Relaxed crystal structures

CsTi3GaSb4 (P6/mmm), relaxed in r2SCAN+rVV10:
{"group": "P6/mmm", "cell": {"a": 5.581, "c": 9.435}, "sites": [["Cs", "1a", 0, 0, 0], ["Ti", "3g", 0.5, 0, 0.5], ["Ga", "1b", 0, 0, 0.5], ["Sb", "4h", "1/3", "2/3", 0.2502]]}

Ti6Ga2C3Bi2 (P-3m1), relaxed in r2SCAN+rVV10:
{"group": "P-3m1", "cell": {"a": 3.142, "c": 24.08}, "sites": [["C", "1a", 0, 0, 0], ["Ti", "2d", "1/3", "2/3", 0.0467], ["Ga", "2d", "2/3", "1/3", 0.1363], ["Ti", "2d", "1/3", "2/3", 0.2255], ["C", "2c", 0, 0, 0.2726], ["Ti", "2d", "2/3", "1/3", 0.3184], ["Bi", "2d", "1/3", "2/3", 0.4205]]}

Zr6Ga2C3Bi2 (P-3m1), relaxed in r2SCAN+rVV10:
{"group": "P-3m1", "cell": {"a": 3.354, "c": 25.363}, "sites": [["C", "1a", 0, 0, 0], ["Zr", "2d", "1/3", "2/3", 0.0496], ["Ga", "2d", "2/3", "1/3", 0.1379], ["Zr", "2d", "1/3", "2/3", 0.226], ["C", "2c", 0, 0, 0.2758], ["Zr", "2d", "2/3", "1/3", 0.3248], ["Bi", "2d", "1/3", "2/3", 0.4255]]}

Nb6Hg2Ga2C3 (P-3m1), relaxed in r2SCAN+rVV10:
{"group": "P-3m1", "cell": {"a": 3.162, "c": 22.917}, "sites": [["C", "1a", 0, 0, 0], ["Nb", "2d", "1/3", "2/3", 0.0528], ["Ga", "2d", "2/3", "1/3", 0.1459], ["Nb", "2d", "1/3", "2/3", 0.2399], ["C", "2c", 0, 0, 0.2928], ["Nb", "2d", "2/3", "1/3", 0.3432], ["Hg", "2d", "1/3", "2/3", 0.4463]]}

Hg (Fm-3m), relaxed in r2SCAN+rVV10:
{"group": "Fm-3m", "cell": {"a": 4.621}, "sites": [["Hg", "4a", 0, 0, 0]]}

CsHf12Ga3C6Bi6 (P-62m), relaxed in r2SCAN+rVV10:
{"group": "P-62m", "cell": {"a": 5.786, "c": 20.887}, "sites": [["Cs", "1a", 0, 0, 0], ["Bi", "6i", 0.3387, 0, 0.1607], ["Hf", "6i", 0.6674, 0, 0.2789], ["C", "2e", 0, 0, 0.3364], ["C", "4h", "1/3", "2/3", 0.3362], ["Hf", "6i", 0.3336, 0, 0.3959], ["Ga", "3g", 0.6671, 0, 0.5]]}

Hf8HgGa2C4Bi4 (Pmm2), relaxed in r2SCAN+rVV10:
{"group": "Pmm2", "cell": {"a": 3.326, "b": 20.664, "c": 5.762}, "sites": [["Hg", "1a", 0, 0, 0.0054], ["Bi", "2g", 0, 0.1537, 0.3343], ["Bi", "2h", 0.5, 0.1545, 0.8314], ["Hf", "2g", 0, 0.2759, 0.6667], ["Hf", "2h", 0.5, 0.2755, 0.1668], ["C", "2g", 0, 0.3343, 0], ["C", "2h", 0.5, 0.3344, 0.5001], ["Hf", "2g", 0, 0.3943, 0.333], ["Hf", "2h", 0.5, 0.3946, 0.8335], ["Ga", "1b", 0, 0.5, 0.6656], ["Ga", "1d", 0.5, 0.5, 0.1679]]}

Hf7Ta2HgGa2C6Bi2 (R-3m), relaxed in r2SCAN+rVV10:
{"group": "R-3m", "cell": {"a": 3.278, "c": 106.433}, "sites": [["Hf", "3a", 0, 0, 0], ["C", "6c", 0, 0, 0.3204], ["Ta", "6c", 0, 0, 0.3565], ["Ga", "6c", 0, 0, 0.0429], ["Hf", "6c", 0, 0, 0.3968], ["C", "6c", 0, 0, 0.2587], ["Hf", "6c", 0, 0, 0.0875], ["C", "6c", 0, 0, 0.4339], ["Hf", "6c", 0, 0, 0.2219], ["Bi", "6c", 0, 0, 0.1352], ["Hg", "3b", 0, 0, 0.5]]}

Hf8TaTlGa2C6Bi2 (R-3m), relaxed in r2SCAN+rVV10:
{"group": "R-3m", "cell": {"a": 3.302, "c": 106.186}, "sites": [["Ta", "3a", 0, 0, 0], ["C", "6c", 0, 0, 0.3214], ["Hf", "6c", 0, 0, 0.3563], ["Ga", "6c", 0, 0, 0.0437], ["Hf", "6c", 0, 0, 0.3978], ["C", "6c", 0, 0, 0.2579], ["Hf", "6c", 0, 0, 0.0883], ["C", "6c", 0, 0, 0.4348], ["Hf", "6c", 0, 0, 0.2211], ["Bi", "6c", 0, 0, 0.1359], ["Tl", "3b", 0, 0, 0.5]]}

Hf12Ta2CdGa4C8Bi4 (P2/m), relaxed in r2SCAN+rVV10:
{"group": "P2/m", "cell": {"a": 5.706, "b": 3.289, "c": 29.92, "beta": 91.29}, "sites": [["Ta", "1a", 0, 0, 0], ["Ta", "1e", 0.5, 0.5, 0], ["C", "2m", 0.3383, 0, 0.0426], ["C", "2n", 0.8383, 0.5, 0.0426], ["Hf", "2m", 0.6761, 0, 0.0816], ["Hf", "2n", 0.1762, 0.5, 0.0816], ["Ga", "2m", 0.0186, 0, 0.1555], ["Ga", "2n", 0.5177, 0.5, 0.1555], ["Hf", "2m", 0.6937, 0, 0.2286], ["Hf", "2n", 0.1933, 0.5, 0.2287], ["C", "2m", 0.3652, 0, 0.2706], ["C", "2n", 0.8652, 0.5, 0.2706], ["Hf", "2m", 0.0368, 0, 0.3114], ["Hf", "2n", 0.5366, 0.5, 0.3111], ["Bi", "2m", 0.7114, 0, 0.3959], ["Bi", "2n", 0.2137, 0.5, 0.3959], ["Cd", "1c", 0, 0, 0.5]]}

Hf16Ta2CdGa4C12Bi4 (P2/m), relaxed in r2SCAN:
{"group": "P2/m", "cell": {"a": 5.726, "b": 3.302, "c": 35.71, "beta": 94.22}, "sites": [["Ta", "1a", 0, 0, 0], ["Ta", "1e", 0.5, 0.5, 0], ["C", "2m", 0.3498, 0, 0.0358], ["C", "2n", 0.8498, 0.5, 0.0358], ["Hf", "2m", 0.6982, 0, 0.0687], ["Hf", "2n", 0.1983, 0.5, 0.0687], ["Ga", "2m", 0.0602, 0, 0.1309], ["Ga", "2n", 0.56, 0.5, 0.1309], ["Hf", "2m", 0.7556, 0, 0.1931], ["Hf", "2n", 0.2556, 0.5, 0.1931], ["C", "2m", 0.4373, 0, 0.226], ["C", "2n", 0.9374, 0.5, 0.226], ["Hf", "2m", 0.1218, 0, 0.2646], ["Hf", "2n", 0.6217, 0.5, 0.2646], ["C", "2m", 0.8063, 0, 0.3036], ["C", "2n", 0.3064, 0.5, 0.3036], ["Hf", "2m", 0.4879, 0, 0.3361], ["Hf", "2n", 0.9879, 0.5, 0.3359], ["Bi", "2m", 0.1865, 0, 0.4072], ["Bi", "2n", 0.6877, 0.5, 0.4072], ["Cd", "1g", 0.5, 0, 0.5]]}

Hf16Ta2CdGa4C12Bi4 (P2/m), relaxed in r2SCAN+rVV10:
{"group": "P2/m", "cell": {"a": 5.71, "b": 3.293, "c": 35.273, "beta": 94.17}, "sites": [["Ta", "1a", 0, 0, 0], ["Ta", "1e", 0.5, 0.5, 0], ["C", "2m", 0.3496, 0, 0.0362], ["C", "2n", 0.8496, 0.5, 0.0362], ["Hf", "2m", 0.6979, 0, 0.0695], ["Hf", "2n", 0.1979, 0.5, 0.0695], ["Ga", "2m", 0.0593, 0, 0.1321], ["Ga", "2n", 0.5591, 0.5, 0.1321], ["Hf", "2m", 0.7543, 0, 0.1948], ["Hf", "2n", 0.2543, 0.5, 0.1948], ["C", "2m", 0.4359, 0, 0.2281], ["C", "2n", 0.936, 0.5, 0.2281], ["Hf", "2m", 0.1202, 0, 0.2671], ["Hf", "2n", 0.6199, 0.5, 0.2671], ["C", "2m", 0.8044, 0, 0.3065], ["C", "2n", 0.3045, 0.5, 0.3065], ["Hf", "2m", 0.4859, 0, 0.3394], ["Hf", "2n", 0.9858, 0.5, 0.3392], ["Bi", "2m", 0.1831, 0, 0.4112], ["Bi", "2n", 0.6856, 0.5, 0.4111], ["Cd", "1g", 0.5, 0, 0.5]]}

Hf16Ta2CdGa4C12Bi4 (P-3m1), relaxed in r2SCAN+rVV10:
{"group": "P-3m1", "cell": {"a": 3.294, "c": 68.409}, "sites": [["Cd", "1a", 0, 0, 0], ["Bi", "2d", "2/3", "1/3", 0.0489], ["Hf", "2d", "1/3", "2/3", 0.0859], ["C", "2c", 0, 0, 0.1028], ["Hf", "2d", "2/3", "1/3", 0.123], ["C", "2d", "1/3", "2/3", 0.1431], ["Hf", "2c", 0, 0, 0.1602], ["Ga", "2d", "2/3", "1/3", 0.1924], ["Hf", "2c", 0, 0, 0.2246], ["C", "2d", "1/3", "2/3", 0.2418], ["Ta", "2d", "2/3", "1/3", 0.2604], ["C", "2c", 0, 0, 0.279], ["Hf", "2d", "1/3", "2/3", 0.2961], ["Ga", "2d", "2/3", "1/3", 0.3283], ["Hf", "2d", "1/3", "2/3", 0.3605], ["C", "2c", 0, 0, 0.3777], ["Hf", "2d", "2/3", "1/3", 0.3977], ["C", "2d", "1/3", "2/3", 0.418], ["Hf", "2c", 0, 0, 0.4348], ["Bi", "2d", "2/3", "1/3", 0.4718]]}

Hf16Ta2CdGa4C12Bi4 (P-3m1), relaxed in r2SCAN+rVV10:
{"group": "P-3m1", "cell": {"a": 3.298, "c": 67.487}, "sites": [["Cd", "1a", 0, 0, 0], ["Hf", "2d", "1/3", "2/3", 0.0369], ["C", "2d", "2/3", "1/3", 0.0541], ["Hf", "2c", 0, 0, 0.0745], ["C", "2d", "1/3", "2/3", 0.095], ["Hf", "2d", "2/3", "1/3", 0.1122], ["Ga", "2c", 0, 0, 0.145], ["Hf", "2d", "2/3", "1/3", 0.1776], ["C", "2d", "1/3", "2/3", 0.195], ["Ta", "2c", 0, 0, 0.2138], ["C", "2d", "2/3", "1/3", 0.2327], ["Hf", "2d", "1/3", "2/3", 0.2499], ["Bi", "2c", 0, 0, 0.2871], ["Bi", "2d", "1/3", "2/3", 0.3426], ["Hf", "2c", 0, 0, 0.3798], ["C", "2d", "2/3", "1/3", 0.397], ["Hf", "2d", "1/3", "2/3", 0.4176], ["C", "2c", 0, 0, 0.4377], ["Hf", "2d", "2/3", "1/3", 0.4553], ["Ga", "2d", "1/3", "2/3", 0.4869]]}
